Relaxed structures from a DFT study of O at the coincidence interface of Ru(0001) with N-terminated WC-type TaN(0001)

They can include metastable forms and reference structures, such as a clean host or a free molecule. Learned potentials proposed many of the starting structures, and made any amorphous part.

A periodic cell (N52ORu95Ta39), relaxed in r2SCAN with the first 42 atoms held:
187
Lattice="10.8172 0 0 -5.4086 9.368 0 -5.4086 3.1227 22.3276" pbc="T T T"
Ta 5.382 3.135 19.034
Ta -2.513 3.827 19.01
Ta 0.411 4.533 19.034
Ta 3.305 5.283 19.022
Ta -4.585 6.02 19.01
Ta -1.65 6.718 19.01
Ta 1.244 7.453 19.029
Ta -6.669 8.159 19.029
Ta -3.723 8.896 19.034
Ta -0.824 9.621 19.022
Ta -8.732 10.321 19.029
Ta -5.82 11.028 19.022
Ta -2.916 11.767 19.061
N -2.916 5.522 20.111
N -0.888 3.342 20.158
N -5.817 4.856 20.158
N -0.02 6.228 20.165
N -4.975 7.676 20.165
N -2.042 8.367 20.158
N -9.161 12.029 20.165
N 2.049 4.13 20.273
N 2.893 6.957 20.268
N 0.831 9.142 20.268
N -7.063 9.834 20.268
N -4.194 10.517 20.273
N -1.194 11.285 20.273
Ru 2.553 5.537 21.945
Ru -0.228 10.146 21.945
Ru -5.663 10.25 21.945
Ru 3.923 3.107 22.012
Ru 1.165 3.283 22.012
Ru -6.988 7.843 22.005
Ru 1.131 7.888 22.005
Ru -8.298 10.202 22.005
Ru -3.017 10.175 22.012
Ru -4.207 3.129 22.051
Ru -1.509 3.239 22.06
Ru -5.596 5.445 22.06
Ru -2.916 5.522 22.095
Ru -0.198 5.599 22.051
Ru -4.342 7.836 22.051
Ru -1.642 7.881 22.06
Ru -2.908 5.54 1.741
Ru -0.211 0.849 1.793
Ru 2.496 0.858 1.805
Ru 5.217 0.853 1.79
Ru 7.924 0.854 1.754
Ru -1.552 3.203 1.755
Ru 1.155 3.207 1.803
Ru 3.857 3.195 1.804
Ru 6.582 3.191 1.763
Ru 5.206 5.538 1.754
Ru -0.205 5.568 1.76
Ru 2.501 5.552 1.793
Ru -4.28 7.87 1.766
Ru -1.557 7.888 1.754
Ru 1.149 7.899 1.753
Ru 3.845 7.876 1.758
Ru -0.184 2.439 3.901
Ru 2.519 2.446 3.934
Ru 5.215 2.444 3.91
Ru 7.927 2.439 3.892
Ru -1.542 4.787 3.871
Ru 1.162 4.784 3.908
Ru 3.861 4.778 3.915
Ru 6.566 4.778 3.876
Ru -2.9 7.129 3.87
Ru -0.193 7.137 3.886
Ru 2.505 7.126 3.905
Ru 5.207 7.12 3.895
Ru -4.245 9.467 3.916
Ru -1.546 9.478 3.915
Ru 1.165 9.476 3.913
Ru 3.866 9.459 3.912
Ru -0.182 0.905 6.045
Ru 7.938 0.908 6.049
Ru -1.528 3.252 6.029
Ru -2.885 5.587 6.035
Ru -0.182 5.603 6.035
Ru 5.232 5.599 6.041
Ru -1.536 7.933 6.044
Ru 2.523 0.912 6.076
Ru 5.233 0.915 6.07
Ru 1.176 3.257 6.056
Ru 3.89 3.261 6.099
Ru 6.585 3.253 6.064
Ru 2.535 5.602 6.079
Ru -4.242 7.93 6.057
Ru 1.177 7.939 6.053
Ru 3.881 7.935 6.064
Ru -1.515 4.83 8.129
Ru -0.165 7.185 8.146
Ru -0.163 2.478 8.168
Ru 2.561 2.52 8.221
Ru 7.944 2.5 8.16
Ru 1.188 4.843 8.17
Ru 3.861 4.829 8.243
Ru 6.63 4.813 8.176
Ru -2.875 7.174 8.167
Ru 2.537 7.186 8.222
Ru 5.227 7.241 8.232
Ru -4.236 9.527 8.2
Ru -1.517 9.524 8.188
Ru 1.181 9.521 8.184
Ru 3.892 9.506 8.187
Ru 5.242 2.49 8.254
O 5.282 5.637 9.373
Ru -1.428 3.313 10.21
Ru 1.244 3.377 10.23
Ru -2.804 5.599 10.219
Ru -0.173 5.708 10.191
Ru -1.597 7.986 10.212
Ru -2.915 10.345 10.232
Ru 2.586 10.337 10.228
Ru 6.714 3.172 10.279
Ru 2.478 5.652 10.344
Ru -4.183 8.017 10.287
Ru 1.124 8.015 10.267
Ru -0.229 10.277 10.333
Ru -5.544 10.356 10.335
Ru 3.945 3.255 10.386
Ru 3.838 8.048 10.396
N 4.159 1.839 12.028
N 2.001 4.018 12.042
N 4.945 4.668 12.05
N 2.898 6.877 11.984
N -5.031 7.604 12.034
N 0.794 9.076 12.025
N -7.085 9.753 11.96
N -4.209 10.489 12.024
N 7.008 2.583 12.138
N -0.906 3.299 12.136
N -2.953 5.471 12.145
N -0.043 6.128 12.14
N -2.074 8.309 12.126
Ta 2.464 2.328 13.238
Ta 3.303 5.204 13.22
Ta -4.657 5.924 13.194
Ta 1.23 7.388 13.234
Ta -6.686 8.096 13.248
Ta -3.779 8.822 13.235
Ta 2.065 10.251 13.246
Ta 5.352 3.067 13.27
Ta -2.546 3.775 13.26
Ta 0.384 4.477 13.276
Ta -1.682 6.658 13.267
Ta -0.85 9.545 13.262
Ta -5.851 10.969 13.251
N -3.771 2.596 14.75
N -0.856 3.301 14.749
N 2.054 4.023 14.732
N 4.952 4.761 14.733
N -2.938 5.476 14.746
N -0.014 6.197 14.746
N 2.884 6.916 14.711
N -5.026 7.639 14.715
N -2.093 8.365 14.74
N 0.819 9.083 14.72
N -7.091 9.793 14.713
N -4.181 10.515 14.722
N -1.279 11.244 14.738
Ta 2.478 2.364 16.146
Ta 5.384 3.088 16.145
Ta -2.517 3.804 16.138
Ta 0.399 4.521 16.146
Ta 3.305 5.247 16.132
Ta -4.599 5.972 16.12
Ta -1.68 6.691 16.137
Ta 1.232 7.41 16.135
Ta -6.676 8.129 16.134
Ta -3.76 8.851 16.134
Ta -0.848 9.576 16.14
Ta 2.065 10.293 16.137
Ta -5.84 11.007 16.14
N -3.759 2.614 17.541
N -0.843 3.32 17.537
N 4.963 4.79 17.532
N -2.93 5.502 17.517
N -0.007 6.223 17.54
N -5.008 7.664 17.532
N -2.081 8.395 17.535
N 2.064 4.051 17.561
N 2.89 6.943 17.554
N 0.827 9.113 17.556
N -7.08 9.816 17.556
N -4.162 10.542 17.559
N -1.267 11.276 17.562

A periodic cell (N52ORu96Ta39), relaxed in r2SCAN with the first 42 atoms held:
188
Lattice="10.8172 0 0 -5.4086 9.368 0 -5.4086 3.1227 22.3276" pbc="T T T"
Ta 5.382 3.135 19.034
Ta -2.513 3.827 19.01
Ta 0.411 4.533 19.034
Ta 3.305 5.283 19.022
Ta -4.585 6.02 19.01
Ta -1.65 6.718 19.01
Ta 1.244 7.453 19.029
Ta -6.669 8.159 19.029
Ta -3.723 8.896 19.034
Ta -0.824 9.621 19.022
Ta -8.732 10.321 19.029
Ta -5.82 11.028 19.022
Ta -2.916 11.767 19.061
N -2.916 5.522 20.111
N -0.888 3.342 20.158
N -5.817 4.856 20.158
N -0.02 6.228 20.165
N -4.975 7.676 20.165
N -2.042 8.367 20.158
N -9.161 12.029 20.165
N 2.049 4.13 20.273
N 2.893 6.957 20.268
N 0.831 9.142 20.268
N -7.063 9.834 20.268
N -4.194 10.517 20.273
N -1.194 11.285 20.273
Ru 2.553 5.537 21.945
Ru -0.228 10.146 21.945
Ru -5.663 10.25 21.945
Ru 3.923 3.107 22.012
Ru 1.165 3.283 22.012
Ru -6.988 7.843 22.005
Ru 1.131 7.888 22.005
Ru -8.298 10.202 22.005
Ru -3.017 10.175 22.012
Ru -4.207 3.129 22.051
Ru -1.509 3.239 22.06
Ru -5.596 5.445 22.06
Ru -2.916 5.522 22.095
Ru -0.198 5.599 22.051
Ru -4.342 7.836 22.051
Ru -1.642 7.881 22.06
Ru -2.929 5.522 1.727
Ru 5.182 5.517 1.748
Ru -4.304 7.846 1.75
Ru -1.581 7.865 1.747
Ru 1.124 7.876 1.746
Ru 3.819 7.853 1.746
Ru -0.234 0.829 1.778
Ru 2.471 0.837 1.795
Ru 5.194 0.833 1.778
Ru 7.9 0.83 1.75
Ru -1.572 3.181 1.75
Ru 1.133 3.185 1.795
Ru 3.833 3.175 1.796
Ru 6.556 3.169 1.758
Ru -0.227 5.546 1.753
Ru 2.477 5.532 1.787
Ru -0.23 2.391 3.892
Ru 2.46 2.396 3.921
Ru 5.164 2.395 3.895
Ru 7.883 2.392 3.868
Ru -1.59 4.744 3.857
Ru 1.108 4.737 3.897
Ru 3.808 4.73 3.905
Ru 6.517 4.736 3.859
Ru -2.95 7.084 3.853
Ru -0.244 7.089 3.878
Ru 2.453 7.082 3.902
Ru 5.157 7.073 3.875
Ru -4.299 9.42 3.889
Ru -1.597 9.429 3.886
Ru 1.107 9.424 3.898
Ru 3.822 9.41 3.894
Ru -1.582 3.195 5.994
Ru 6.47 3.194 5.992
Ru -2.966 5.527 6.003
Ru -0.268 5.519 6.025
Ru 5.154 5.512 6.033
Ru -4.326 7.853 6.021
Ru -1.623 7.863 6.021
Ru 1.086 7.862 6.036
Ru 3.787 7.861 6.037
Ru -5.675 10.195 6.037
Ru -2.974 10.19 6.048
Ru -0.27 10.201 6.032
Ru 2.439 10.161 5.991
Ru 1.084 3.18 6.056
Ru 3.805 3.168 6.06
Ru 2.441 5.519 6.053
Ru 7.831 2.381 7.917
Ru -1.627 4.736 8.128
Ru 6.482 4.717 8.149
Ru -2.991 7.077 8.125
Ru -0.291 7.072 8.133
Ru 5.121 7.079 8.133
Ru -0.282 2.387 8.179
Ru 2.419 2.373 8.173
Ru 5.157 2.391 8.203
Ru 3.774 4.732 8.174
Ru 1.076 4.755 8.175
Ru 2.415 7.077 8.168
Ru -4.354 9.411 8.171
Ru -1.626 9.425 8.172
Ru 1.075 9.411 8.164
Ru 3.758 9.423 8.18
O 7.843 2.355 9.873
Ru 3.747 3.09 10.202
Ru 1.139 3.248 10.186
Ru -2.97 5.53 10.185
Ru 5.124 5.471 10.191
Ru -0.278 5.613 10.209
Ru -4.426 7.81 10.2
Ru 0.967 7.836 10.226
Ru 3.763 7.766 10.243
Ru -1.722 7.897 10.211
Ru -3.121 10.206 10.238
Ru 2.461 5.459 10.328
Ru -5.744 10.177 10.293
Ru -1.397 3.33 10.367
Ru -0.353 10.193 10.35
Ru 6.278 3.289 10.515
Ru 2.375 9.877 10.492
N 4.232 1.901 12.035
N 2.097 4.112 12.013
N 2.963 6.948 12.009
N 0.931 9.152 11.975
N -4.096 10.546 12.05
N 5.076 4.841 12.11
N 0.04 6.206 12.108
N -4.894 7.706 12.131
N -2.006 8.374 12.13
N -6.999 9.879 12.058
N 7.065 2.695 12.203
N -0.806 3.392 12.181
N -2.879 5.519 12.164
Ta 2.544 2.406 13.235
Ta 3.362 5.282 13.248
Ta 1.293 7.451 13.247
Ta -6.619 8.167 13.242
Ta 5.423 3.123 13.3
Ta -2.464 3.848 13.309
Ta 0.477 4.558 13.289
Ta -4.539 6.025 13.278
Ta -1.604 6.72 13.263
Ta -3.681 8.905 13.27
Ta -0.778 9.612 13.261
Ta 2.135 10.337 13.288
Ta -5.765 11.044 13.275
N 2.115 4.079 14.737
N 0.035 6.247 14.747
N 2.936 6.966 14.718
N -4.967 7.696 14.749
N 0.868 9.13 14.723
N -7.037 9.842 14.737
N -4.116 10.572 14.74
N -1.223 11.289 14.74
N -3.721 2.634 14.778
N -0.793 3.349 14.77
N 5.007 4.814 14.751
N -2.884 5.526 14.763
N -2.036 8.416 14.752
Ta 3.344 5.285 16.141
Ta -4.561 6.01 16.145
Ta -1.638 6.728 16.143
Ta 1.27 7.446 16.139
Ta -6.638 8.166 16.141
Ta -3.717 8.891 16.148
Ta -0.808 9.611 16.145
Ta 2.518 2.401 16.151
Ta 5.423 3.124 16.16
Ta -2.475 3.838 16.157
Ta 0.44 4.558 16.152
Ta 2.102 10.325 16.155
Ta -5.798 11.044 16.151
N -3.736 2.635 17.548
N -0.815 3.343 17.543
N 4.985 4.811 17.54
N -2.9 5.525 17.526
N 0.018 6.245 17.542
N -4.984 7.69 17.542
N -2.053 8.416 17.538
N 2.087 4.072 17.564
N 2.913 6.965 17.558
N 0.848 9.132 17.561
N -7.056 9.836 17.562
N -4.136 10.567 17.565
N -1.244 11.297 17.565

A periodic cell (N52ORu95Ta39), relaxed in r2SCAN with the first 42 atoms held:
187
Lattice="10.8172 0 0 -5.4086 9.368 0 -5.4086 3.1227 22.3276" pbc="T T T"
Ta 5.382 3.135 19.034
Ta -2.513 3.827 19.01
Ta 0.411 4.533 19.034
Ta 3.305 5.283 19.022
Ta -4.585 6.02 19.01
Ta -1.65 6.718 19.01
Ta 1.244 7.453 19.029
Ta -6.669 8.159 19.029
Ta -3.723 8.896 19.034
Ta -0.824 9.621 19.022
Ta -8.732 10.321 19.029
Ta -5.82 11.028 19.022
Ta -2.916 11.767 19.061
N -2.916 5.522 20.111
N -0.888 3.342 20.158
N -5.817 4.856 20.158
N -0.02 6.228 20.165
N -4.975 7.676 20.165
N -2.042 8.367 20.158
N -9.161 12.029 20.165
N 2.049 4.13 20.273
N 2.893 6.957 20.268
N 0.831 9.142 20.268
N -7.063 9.834 20.268
N -4.194 10.517 20.273
N -1.194 11.285 20.273
Ru 2.553 5.537 21.945
Ru -0.228 10.146 21.945
Ru -5.663 10.25 21.945
Ru 3.923 3.107 22.012
Ru 1.165 3.283 22.012
Ru -6.988 7.843 22.005
Ru 1.131 7.888 22.005
Ru -8.298 10.202 22.005
Ru -3.017 10.175 22.012
Ru -4.207 3.129 22.051
Ru -1.509 3.239 22.06
Ru -5.596 5.445 22.06
Ru -2.916 5.522 22.095
Ru -0.198 5.599 22.051
Ru -4.342 7.836 22.051
Ru -1.642 7.881 22.06
Ru -2.918 5.522 1.735
Ru -0.225 0.831 1.791
Ru 2.485 0.839 1.799
Ru 5.209 0.836 1.79
Ru 7.918 0.831 1.754
Ru -1.561 3.182 1.761
Ru 1.143 3.188 1.8
Ru 3.848 3.175 1.8
Ru 6.573 3.171 1.758
Ru -0.214 5.549 1.759
Ru 2.489 5.536 1.788
Ru 5.196 5.52 1.752
Ru -4.291 7.852 1.766
Ru -1.568 7.869 1.753
Ru 1.141 7.881 1.76
Ru 3.832 7.86 1.755
Ru -0.206 2.396 3.905
Ru 2.49 2.402 3.928
Ru 5.197 2.403 3.906
Ru 7.91 2.392 3.891
Ru -1.561 4.745 3.865
Ru 1.137 4.744 3.904
Ru 3.837 4.738 3.904
Ru 6.548 4.739 3.867
Ru -2.924 7.091 3.864
Ru -0.212 7.099 3.883
Ru 2.488 7.091 3.912
Ru 5.181 7.08 3.885
Ru -4.273 9.431 3.905
Ru -1.567 9.435 3.903
Ru 1.151 9.439 3.912
Ru 3.846 9.42 3.931
Ru 6.55 3.187 6.041
Ru -2.919 5.531 6.007
Ru -0.222 5.535 6.028
Ru 5.193 5.52 6.034
Ru -4.283 7.867 6.045
Ru -1.573 7.868 6.028
Ru -1.567 3.184 6.051
Ru 1.139 3.197 6.061
Ru 3.848 3.184 6.059
Ru 2.485 5.53 6.057
Ru 1.141 7.879 6.056
Ru 3.827 7.894 6.053
Ru -5.653 10.195 6.055
Ru -2.92 10.208 6.057
Ru -0.213 10.213 6.058
Ru 2.519 10.19 6.057
Ru -1.572 4.761 8.133
Ru 6.542 4.752 8.141
Ru -2.927 7.088 8.136
Ru 5.182 7.084 8.14
Ru -0.217 2.411 8.166
Ru 2.49 2.411 8.186
Ru 5.193 2.398 8.189
Ru 7.888 2.41 8.152
Ru 3.828 4.747 8.186
Ru 1.139 4.761 8.196
Ru -0.222 7.094 8.15
Ru 2.461 7.073 8.18
Ru -4.273 9.426 8.164
Ru -1.56 9.437 8.187
Ru 1.128 9.437 8.187
O -6.938 9.442 9.312
Ru 3.865 3.111 10.231
Ru 1.166 3.236 10.219
Ru 6.607 3.166 10.212
Ru -1.496 3.254 10.203
Ru 5.191 5.441 10.219
Ru -2.923 5.534 10.186
Ru -0.231 5.621 10.222
Ru -4.359 7.824 10.204
Ru -1.664 7.909 10.227
Ru -2.992 10.218 10.197
Ru 2.519 5.471 10.345
Ru 3.788 7.755 10.309
Ru 1.058 7.898 10.256
Ru -0.269 10.203 10.348
Ru -5.52 10.289 10.37
Ru 2.479 10.302 10.375
N 4.202 1.922 12.018
N 2.063 4.105 12.015
N 2.931 6.931 11.999
N 0.81 9.121 11.984
N -7.065 9.849 12.022
N -4.169 10.539 12.021
N 7.049 2.634 12.092
N -0.884 3.34 12.113
N 5.013 4.85 12.126
N -0.002 6.189 12.115
N -4.93 7.697 12.113
N -2.055 8.355 12.129
N -2.909 5.513 12.159
Ta 2.501 2.396 13.224
Ta 1.259 7.444 13.235
Ta -6.652 8.165 13.248
Ta 5.396 3.122 13.257
Ta -2.51 3.819 13.263
Ta 0.419 4.53 13.262
Ta 3.316 5.273 13.258
Ta -4.578 6.015 13.26
Ta -1.641 6.707 13.258
Ta -3.727 8.901 13.27
Ta -0.828 9.611 13.252
Ta 2.082 10.305 13.251
Ta -5.817 11.032 13.262
N -3.751 2.629 14.737
N -0.834 3.339 14.743
N 2.076 4.069 14.729
N 4.978 4.806 14.747
N 0.009 6.236 14.738
N 2.909 6.962 14.714
N -4.993 7.69 14.74
N -2.065 8.411 14.746
N 0.836 9.122 14.713
N -7.071 9.835 14.725
N -4.15 10.567 14.732
N -1.251 11.292 14.727
N -2.912 5.517 14.755
Ta 2.496 2.397 16.143
Ta 5.401 3.12 16.141
Ta -2.499 3.833 16.138
Ta 0.416 4.552 16.142
Ta 3.322 5.279 16.14
Ta -4.581 6.003 16.138
Ta -1.66 6.721 16.138
Ta 1.248 7.441 16.135
Ta -6.659 8.161 16.139
Ta -3.739 8.887 16.144
Ta -0.83 9.608 16.139
Ta 2.08 10.321 16.14
Ta -5.823 11.039 16.142
N -3.75 2.632 17.539
N -0.831 3.34 17.537
N 4.974 4.806 17.535
N -2.914 5.52 17.52
N 0.004 6.241 17.538
N -4.997 7.687 17.539
N -2.067 8.414 17.536
N 2.072 4.069 17.56
N 2.9 6.962 17.556
N 0.835 9.13 17.556
N -7.071 9.835 17.558
N -4.15 10.564 17.561
N -1.255 11.295 17.559

A slab (N52ORu96Ta39), relaxed in r2SCAN with the first 42 atoms held:
188
Lattice="10.8172 0 0 -5.4086 9.368 0 0 0 33.39" pbc="T T F"
Ta 4.583 0.255 13.347
Ta -0.413 1.661 13.347
Ta 8.302 3.828 13.335
Ta 3.303 5.285 13.347
Ta 6.23 6.021 13.335
Ta -1.652 6.719 13.335
Ta 7.492 0.954 13.354
Ta 2.491 2.4 13.387
Ta 5.381 3.136 13.359
Ta 0.409 4.535 13.359
Ta 1.243 7.454 13.354
Ta 4.147 8.16 13.354
Ta -3.725 8.898 13.359
N -2.918 5.523 14.436
N 7.064 2.662 14.49
N -0.89 3.343 14.483
N 4.998 4.857 14.483
N -0.022 6.229 14.49
N 5.84 7.677 14.49
N -2.044 8.369 14.483
N 9.161 0.468 14.593
N 1.214 1.15 14.598
N 4.213 1.919 14.598
N 2.047 4.132 14.598
N 2.891 6.958 14.593
N 0.83 9.143 14.593
Ru 2.39 0.808 16.337
Ru 5.179 0.779 16.27
Ru 7.926 0.835 16.33
Ru -0.256 0.883 16.27
Ru 3.921 3.108 16.337
Ru 1.163 3.284 16.337
Ru 2.551 5.538 16.27
Ru 3.827 7.844 16.33
Ru 1.129 7.889 16.33
Ru 6.608 3.131 16.376
Ru -1.511 3.24 16.385
Ru 5.219 5.446 16.385
Ru -2.918 5.523 16.42
Ru -0.2 5.601 16.376
Ru -4.344 7.837 16.376
Ru -1.644 7.882 16.385
N 9.145 0.488 6.51
N 1.241 1.208 6.515
N 4.154 1.928 6.515
N 7.065 2.649 6.506
N -0.841 3.37 6.507
N 2.074 4.09 6.515
N 4.987 4.812 6.507
N -2.919 5.531 6.499
N -0.006 6.25 6.507
N 2.907 6.973 6.51
N 5.818 7.695 6.506
N -2.087 8.412 6.507
N 0.825 9.133 6.51
Ta 4.567 0.24 7.512
Ta 7.479 0.962 7.509
Ta -0.422 1.685 7.511
Ta 2.49 2.402 7.522
Ta 5.399 3.123 7.512
Ta 8.312 3.844 7.501
Ta 0.411 4.561 7.512
Ta 3.324 5.283 7.512
Ta 6.235 6.008 7.501
Ta -1.67 6.725 7.501
Ta 1.243 7.444 7.509
Ta 4.155 8.17 7.509
Ta -3.749 8.891 7.511
N 9.148 0.476 9.092
N 1.248 1.2 9.1
N 4.152 1.922 9.1
N 7.063 2.636 9.089
N -0.834 3.356 9.09
N 2.074 4.076 9.1
N 4.981 4.8 9.09
N -2.918 5.522 9.081
N 0 6.241 9.089
N 2.905 6.964 9.092
N 5.819 7.689 9.089
N -2.083 8.41 9.09
N 0.828 9.126 9.092
Ta 4.573 0.242 10.469
Ta 7.484 0.958 10.468
Ta -0.419 1.676 10.469
Ta 2.491 2.4 10.486
Ta 5.4 3.123 10.469
Ta 8.315 3.838 10.456
Ta 0.411 4.558 10.469
Ta 3.319 5.282 10.469
Ta 6.233 6.005 10.456
Ta -1.667 6.724 10.456
Ta 1.242 7.445 10.468
Ta 4.155 8.164 10.467
Ta -3.746 8.887 10.469
N -2.918 5.522 11.846
N 9.152 0.469 11.89
N 1.253 1.196 11.896
N 4.152 1.93 11.896
N 7.067 2.638 11.869
N -0.836 3.344 11.866
N 2.068 4.074 11.896
N 4.972 4.809 11.866
N -0.003 6.244 11.869
N 2.897 6.965 11.89
N 5.817 7.686 11.869
N -2.072 8.415 11.866
N 0.832 9.134 11.89
Ru 1.137 1.636 18.409
Ru 3.835 1.613 18.409
Ru 6.528 1.605 18.412
Ru 9.25 1.622 18.406
Ru -0.2 3.957 18.44
Ru 2.506 3.958 18.399
Ru 5.186 3.953 18.44
Ru 1.163 6.295 18.411
Ru 3.846 6.307 18.405
Ru -0.211 8.642 18.403
Ru 2.491 8.646 18.39
Ru -2.92 8.657 18.443
Ru 5.191 8.671 18.409
Ru 7.894 3.961 18.451
Ru -1.562 6.298 18.453
Ru 6.551 6.311 18.452
Ru 2.485 0.842 20.55
Ru 5.191 0.833 20.546
Ru 7.899 0.843 20.529
Ru -0.217 0.85 20.544
Ru 2.502 5.52 20.542
Ru 1.14 7.861 20.529
Ru 3.847 7.867 20.529
Ru -1.564 3.186 20.56
Ru 1.145 3.189 20.569
Ru 3.849 3.173 20.568
Ru 6.552 3.175 20.561
Ru -2.917 5.524 20.574
Ru -0.211 5.526 20.558
Ru 5.205 5.519 20.558
Ru -4.274 7.863 20.562
Ru -1.569 7.858 20.561
Ru 1.139 1.62 22.709
Ru 3.846 1.62 22.71
Ru 6.547 1.617 22.712
Ru 9.254 1.616 22.708
Ru -0.209 3.961 22.712
Ru 2.493 3.964 22.697
Ru 5.194 3.961 22.711
Ru 7.9 3.96 22.715
Ru -1.562 6.308 22.716
Ru 1.142 6.308 22.7
Ru 3.841 6.308 22.696
Ru 6.547 6.309 22.716
Ru -2.915 8.649 22.704
Ru -0.209 8.648 22.689
Ru 2.492 8.647 22.687
Ru 5.193 8.648 22.691
Ru -0.207 0.848 24.848
Ru 2.491 0.84 24.789
Ru 5.189 0.848 24.849
Ru 7.9 0.84 24.834
Ru -1.563 3.18 24.838
Ru 6.546 3.18 24.838
Ru -2.917 5.525 24.841
Ru -0.212 5.523 24.837
Ru 2.491 5.534 24.828
Ru 5.195 5.523 24.836
Ru 1.149 7.862 24.828
Ru 3.834 7.861 24.828
Ru 1.136 3.171 24.854
Ru 3.847 3.171 24.852
Ru -4.259 7.87 24.852
Ru -1.576 7.869 24.852
Ru 6.521 1.624 26.89
Ru 9.283 1.623 26.889
Ru -0.2 3.935 26.889
Ru 5.184 3.933 26.89
Ru 2.492 4.024 26.872
Ru 7.901 3.961 26.876
Ru -1.582 6.328 26.889
Ru 1.143 6.308 26.882
Ru 3.843 6.305 26.882
Ru 6.568 6.328 26.887
Ru -2.917 8.543 26.949
Ru -0.16 8.617 26.87
Ru 2.493 8.646 26.88
Ru 5.142 8.617 26.869
Ru 1.053 1.672 26.952
Ru 3.934 1.673 26.951
O 2.494 0.837 28.034
